Relaxed structures from a DFT study of atomic F adsorbed on Si-terminated CoSi2(111)

They can include metastable forms and reference structures, such as a clean host or a free molecule. Learned potentials proposed many of the starting structures, and made any amorphous part.

A slab (Co36FSi72), relaxed in rev-vdW-DF2 with the first 54 atoms held:
109
Lattice="11.3475 0 0 -5.6737 9.8272 0 0 0 25" pbc="T T F"
Si 0 2.184 6
Si 3.783 2.184 6
Si 7.565 2.184 6
Si -1.891 5.46 6
Si 1.891 5.46 6
Si 5.674 5.46 6
Si -3.782 8.735 6
Si 0 8.735 6
Si 3.783 8.735 6
Co 1.891 1.092 6.772
Co 5.674 1.092 6.772
Co 9.456 1.092 6.772
Co 0 4.368 6.772
Co 3.783 4.368 6.772
Co 7.565 4.368 6.772
Co -1.891 7.643 6.772
Co 1.891 7.643 6.772
Co 5.674 7.643 6.772
Si 0 0 7.544
Si 3.783 0 7.544
Si 7.565 0 7.544
Si -1.891 3.276 7.544
Si 1.891 3.276 7.544
Si 5.674 3.276 7.544
Si -3.783 6.552 7.544
Si 0 6.552 7.544
Si 3.783 6.552 7.544
Si 1.891 1.092 9.088
Si 5.674 1.092 9.088
Si 9.456 1.092 9.088
Si 0 4.368 9.088
Si 3.783 4.368 9.088
Si 7.565 4.368 9.088
Si -1.891 7.643 9.088
Si 1.891 7.643 9.088
Si 5.674 7.643 9.088
Co 0 0 9.861
Co 3.783 0 9.861
Co 7.565 0 9.861
Co -1.891 3.276 9.861
Co 1.891 3.276 9.861
Co 5.674 3.276 9.861
Co -3.783 6.552 9.861
Co 0 6.552 9.861
Co 3.783 6.552 9.861
Si 0 2.184 10.633
Si 3.783 2.184 10.633
Si 7.565 2.184 10.633
Si -1.891 5.46 10.633
Si 1.891 5.46 10.633
Si 5.674 5.46 10.633
Si -3.782 8.735 10.633
Si 0 8.735 10.633
Si 3.783 8.735 10.633
Si -1.858 3.256 12.189
Si 1.925 3.257 12.192
Si 5.709 3.257 12.193
Si -3.749 6.531 12.193
Si 0.033 6.532 12.193
Si 3.815 6.532 12.196
Si -5.641 9.808 12.192
Si -1.859 9.809 12.182
Si 1.925 9.809 12.193
Co 0.027 2.168 12.933
Co 3.814 2.17 12.944
Co 7.599 2.169 12.934
Co -1.861 5.437 12.934
Co 1.921 5.442 12.944
Co 5.704 5.442 12.944
Co -3.755 8.715 12.944
Co 0.033 8.717 12.944
Co 3.812 8.718 12.944
Si 1.919 1.076 13.681
Si 5.696 1.077 13.684
Si 9.482 1.079 13.708
Si 0.024 4.352 13.708
Si 3.807 4.354 13.71
Si 7.59 4.353 13.709
Si -1.867 7.631 13.684
Si 1.916 7.629 13.711
Si 5.698 7.629 13.71
Si 0.015 2.175 15.246
Si 7.601 2.176 15.246
Si -1.866 5.433 15.246
Si 3.808 2.165 15.277
Si 1.915 5.444 15.262
Si 5.701 5.444 15.262
Si -3.753 8.723 15.276
Si 0.023 8.723 15.278
Si 3.808 8.723 15.262
Co 1.909 1.082 15.959
Co 5.704 1.083 15.963
Co 9.48 1.081 16.013
Co 0.022 4.353 16.013
Co 3.806 4.359 16.013
Co 7.59 4.353 16.015
Co -1.868 7.622 15.963
Co 1.918 7.628 16.014
Co 5.694 7.628 16.013
Si -1.873 3.265 16.697
Si 1.906 3.258 16.672
Si 5.695 3.258 16.674
Si -3.756 6.542 16.674
Si 0.009 6.54 16.675
Si 3.8 6.542 16.691
Si -5.65 9.823 16.672
Si 1.906 9.825 16.675
Si -1.875 9.818 16.767
F -1.867 9.815 18.394
